Relaxed structures from a DFT study of CO2 adsorbed on Si(110), with one H on each top Si atom

They can include metastable forms and reference structures, such as a clean host or a free molecule. Learned potentials proposed many of the starting structures, and made any amorphous part.

A slab (CH24O2Si60), relaxed in r2SCAN+rVV10 with the first 24 atoms held:
87
Lattice="11.531 0 0 0 10.8715 0 0 0 27" pbc="T T F"
H 0 0.874 5
H 3.844 0.874 5
H 7.687 0.874 5
H 1.922 3.203 5
H 5.766 3.203 5
H 9.609 3.203 5
H 0 6.309 5
H 3.844 6.309 5
H 7.687 6.309 5
H 1.922 8.639 5
H 5.766 8.639 5
H 9.609 8.639 5
Si 0 0 6.214
Si 3.844 0 6.214
Si 7.687 0 6.214
Si 1.922 4.077 6.214
Si 5.766 4.077 6.214
Si 9.609 4.077 6.214
Si 0 5.436 6.214
Si 3.844 5.436 6.214
Si 7.687 5.436 6.214
Si 1.922 9.513 6.214
Si 5.766 9.513 6.214
Si 9.609 9.513 6.214
Si 0 1.359 8.129
Si 3.844 1.359 8.129
Si 7.687 1.359 8.129
Si 1.922 2.718 8.129
Si 5.766 2.718 8.128
Si 9.609 2.717 8.128
Si 0 6.795 8.128
Si 3.844 6.795 8.129
Si 7.687 6.795 8.128
Si 1.922 8.154 8.129
Si 5.766 8.154 8.129
Si 9.609 8.154 8.129
Si 0 0 10.048
Si 3.844 0 10.048
Si 7.688 0 10.048
Si 1.922 4.077 10.048
Si 5.765 4.077 10.047
Si 9.61 4.077 10.046
Si 0.001 5.436 10.046
Si 3.844 5.436 10.048
Si 7.687 5.435 10.046
Si 1.922 9.513 10.048
Si 5.766 9.513 10.048
Si 9.609 9.512 10.048
Si 0.001 1.359 11.968
Si 3.844 1.359 11.967
Si 7.687 1.359 11.969
Si 1.922 2.718 11.969
Si 5.765 2.718 11.966
Si 9.609 2.718 11.965
Si 0.001 6.794 11.966
Si 3.844 6.794 11.969
Si 7.688 6.795 11.965
Si 1.923 8.154 11.967
Si 5.766 8.154 11.969
Si 9.61 8.153 11.968
Si 1.922 4.086 13.879
Si 5.763 4.079 13.881
Si 9.614 4.089 13.872
Si 0.004 5.433 13.88
Si 3.845 5.426 13.88
Si 7.684 5.423 13.872
Si 1.922 9.52 13.879
Si 5.766 9.522 13.879
Si 9.609 9.519 13.88
Si 0 10.862 13.879
Si 3.844 10.863 13.879
Si 7.689 10.864 13.88
H 0 0.864 15.092
H 3.844 0.866 15.091
H 7.689 0.868 15.093
H 1.92 3.212 15.092
H 5.763 3.202 15.089
H 9.614 3.206 15.081
H 0.004 6.311 15.088
H 3.846 6.301 15.093
H 7.684 6.306 15.081
H 1.922 8.647 15.092
H 5.766 8.647 15.092
H 9.609 8.644 15.093
O 7.668 4.143 17.321
C 8.646 4.769 17.322
O 9.622 5.397 17.327

A slab (CH24O2Si60), relaxed in r2SCAN+rVV10 with the first 24 atoms held:
87
Lattice="11.531 0 0 0 10.8715 0 0 0 27" pbc="T T F"
H 0 0.874 5
H 3.844 0.874 5
H 7.687 0.874 5
H 1.922 3.203 5
H 5.766 3.203 5
H 9.609 3.203 5
H 0 6.309 5
H 3.844 6.309 5
H 7.687 6.309 5
H 1.922 8.639 5
H 5.766 8.639 5
H 9.609 8.639 5
Si 0 0 6.214
Si 3.844 0 6.214
Si 7.687 0 6.214
Si 1.922 4.077 6.214
Si 5.766 4.077 6.214
Si 9.609 4.077 6.214
Si 0 5.436 6.214
Si 3.844 5.436 6.214
Si 7.687 5.436 6.214
Si 1.922 9.513 6.214
Si 5.766 9.513 6.214
Si 9.609 9.513 6.214
Si 0 1.359 8.129
Si 3.844 1.36 8.127
Si 7.687 1.359 8.129
Si 1.922 2.718 8.127
Si 5.766 2.718 8.129
Si 9.61 2.718 8.129
Si 0 6.796 8.128
Si 3.844 6.795 8.13
Si 7.688 6.795 8.128
Si 1.922 8.154 8.13
Si 5.766 8.153 8.128
Si 9.609 8.154 8.128
Si 3.844 -0.001 10.045
Si 7.687 -0.001 10.048
Si 1.922 4.078 10.045
Si 5.766 4.079 10.047
Si 9.61 4.078 10.048
Si 0 5.438 10.048
Si 7.688 5.436 10.047
Si 5.765 9.511 10.048
Si 9.609 9.512 10.047
Si 0 10.87 10.047
Si 3.843 5.437 10.05
Si 1.922 9.512 10.05
Si -0.001 1.357 11.966
Si 3.845 1.361 11.961
Si 7.687 1.359 11.967
Si 1.921 2.716 11.961
Si 5.767 2.72 11.966
Si 9.609 2.718 11.967
Si 0.001 6.799 11.967
Si 3.842 6.791 11.976
Si 7.688 6.793 11.968
Si 5.765 8.15 11.968
Si 1.924 8.158 11.976
Si 9.608 8.155 11.968
Si 1.917 4.085 13.868
Si 5.767 4.079 13.883
Si 9.608 4.085 13.878
Si 3.844 5.42 13.888
Si 7.686 5.426 13.879
Si 11.528 5.429 13.875
Si 1.921 9.529 13.888
Si 5.769 9.519 13.875
Si 9.611 9.523 13.879
Si 3.849 10.863 13.868
Si 7.689 10.864 13.878
Si 11.53 10.87 13.883
H 3.875 0.878 15.072
H 7.685 0.865 15.092
H 11.522 0.877 15.09
H 1.891 3.199 15.072
H 5.775 3.2 15.09
H 9.612 3.212 15.092
H 0.003 6.299 15.091
H 3.838 6.293 15.101
H 7.687 6.301 15.091
H 5.763 8.649 15.091
H 9.61 8.648 15.091
H 1.927 8.656 15.101
O 2.035 1.243 17.323
C 2.881 2.037 17.319
O 3.728 2.831 17.322

A slab (CH24O2Si60), relaxed in r2SCAN+rVV10 with the first 24 atoms held:
87
Lattice="11.531 0 0 0 10.8715 0 0 0 27" pbc="T T F"
H 0 0.874 5
H 3.844 0.874 5
H 7.687 0.874 5
H 1.922 3.203 5
H 5.766 3.203 5
H 9.609 3.203 5
H 0 6.309 5
H 3.844 6.309 5
H 7.687 6.309 5
H 1.922 8.639 5
H 5.766 8.639 5
H 9.609 8.639 5
Si 0 0 6.214
Si 3.844 0 6.214
Si 7.687 0 6.214
Si 1.922 4.077 6.214
Si 5.766 4.077 6.214
Si 9.609 4.077 6.214
Si 0 5.436 6.214
Si 3.844 5.436 6.214
Si 7.687 5.436 6.214
Si 1.922 9.513 6.214
Si 5.766 9.513 6.214
Si 9.609 9.513 6.214
Si 0.001 1.359 8.129
Si 3.845 1.36 8.129
Si 7.688 1.359 8.128
Si 1.923 2.718 8.13
Si 5.767 2.718 8.128
Si 9.61 2.717 8.128
Si 0.001 6.796 8.127
Si 3.845 6.795 8.128
Si 7.688 6.795 8.129
Si 1.923 8.154 8.128
Si 5.766 8.154 8.129
Si 9.61 8.155 8.129
Si 3.844 0.003 10.049
Si 7.689 0 10.047
Si 5.768 4.076 10.047
Si 9.611 4.075 10.048
Si 0.002 5.435 10.044
Si 3.846 5.434 10.045
Si 7.689 5.435 10.048
Si 1.924 9.514 10.046
Si 5.766 9.514 10.048
Si 9.611 9.515 10.048
Si 0.003 0.002 10.05
Si 1.923 4.076 10.05
Si 0.005 1.359 11.974
Si 3.844 1.363 11.97
Si 7.689 1.357 11.968
Si 1.923 2.726 11.978
Si 5.768 2.718 11.968
Si 9.612 2.715 11.967
Si 0.001 6.796 11.96
Si 3.847 6.793 11.963
Si 7.69 6.795 11.967
Si 1.925 8.152 11.963
Si 5.768 8.154 11.966
Si 9.611 8.155 11.967
Si 1.927 4.097 13.893
Si 5.768 4.086 13.878
Si 9.609 4.084 13.875
Si 3.852 5.435 13.879
Si 7.689 5.428 13.877
Si 11.528 5.429 13.868
Si 1.928 9.518 13.873
Si 5.769 9.52 13.878
Si 9.613 9.517 13.882
Si 0.004 10.859 13.884
Si 3.848 10.863 13.877
Si 7.692 10.861 13.879
H 0.008 0.86 15.098
H 3.844 0.862 15.093
H 7.69 0.864 15.091
H 1.922 3.222 15.104
H 5.768 3.213 15.091
H 9.615 3.214 15.091
H 3.871 6.322 15.08
H 7.692 6.301 15.091
H 11.496 6.323 15.066
H 1.939 8.637 15.081
H 5.767 8.647 15.091
H 9.612 8.641 15.093
O 1.938 5.979 17.215
C 1.24 6.893 17.369
O 0.542 7.806 17.531

A slab (CH24O2Si60), relaxed in r2SCAN+rVV10 with the first 24 atoms held:
87
Lattice="11.531 0 0 0 10.8715 0 0 0 27" pbc="T T F"
H 0 0.874 5
H 3.844 0.874 5
H 7.687 0.874 5
H 1.922 3.203 5
H 5.766 3.203 5
H 9.609 3.203 5
H 0 6.309 5
H 3.844 6.309 5
H 7.687 6.309 5
H 1.922 8.639 5
H 5.766 8.639 5
H 9.609 8.639 5
Si 0 0 6.214
Si 3.844 0 6.214
Si 7.687 0 6.214
Si 1.922 4.077 6.214
Si 5.766 4.077 6.214
Si 9.609 4.077 6.214
Si 0 5.436 6.214
Si 3.844 5.436 6.214
Si 7.687 5.436 6.214
Si 1.922 9.513 6.214
Si 5.766 9.513 6.214
Si 9.609 9.513 6.214
Si -0.001 1.36 8.128
Si 3.844 1.36 8.129
Si 7.687 1.359 8.129
Si 1.922 2.718 8.128
Si 5.766 2.718 8.129
Si 9.608 2.718 8.129
Si -0.001 6.795 8.129
Si 3.844 6.795 8.129
Si 7.687 6.794 8.129
Si 1.922 8.153 8.127
Si 5.766 8.154 8.129
Si 9.609 8.153 8.129
Si -0.001 0 10.047
Si 3.844 0 10.048
Si 7.687 0 10.048
Si 1.922 4.077 10.046
Si 5.765 4.076 10.049
Si 9.609 4.076 10.049
Si -0.001 5.435 10.048
Si 3.844 5.435 10.048
Si 7.687 5.435 10.049
Si 1.921 9.513 10.043
Si 5.765 9.513 10.048
Si 9.608 9.513 10.048
Si 0.001 1.357 11.968
Si 3.842 1.357 11.969
Si 7.687 1.359 11.968
Si 1.921 2.718 11.966
Si 5.764 2.716 11.969
Si 9.61 2.717 11.969
Si 0 6.795 11.967
Si 3.843 6.795 11.967
Si 7.687 6.795 11.969
Si 1.921 8.155 11.96
Si 5.764 8.154 11.969
Si 9.609 8.154 11.968
Si 1.921 4.085 13.875
Si 5.763 4.085 13.879
Si 9.61 4.085 13.879
Si 0.001 5.429 13.878
Si 3.842 5.428 13.878
Si 7.687 5.426 13.879
Si 1.921 9.508 13.878
Si 5.765 9.52 13.881
Si 9.608 9.52 13.881
Si 0.003 10.857 13.878
Si 3.839 10.857 13.879
Si 7.687 10.864 13.879
H 0.003 0.869 15.087
H 3.837 0.866 15.09
H 7.687 0.866 15.093
H 1.921 3.209 15.084
H 5.762 3.212 15.092
H 9.612 3.212 15.092
H 0.001 6.302 15.091
H 3.842 6.301 15.091
H 7.687 6.299 15.093
H 1.921 8.612 15.071
H 5.766 8.646 15.094
H 9.608 8.646 15.094
O 1.871 10.495 17.266
C 1.893 0.778 17.387
O 1.915 1.93 17.516
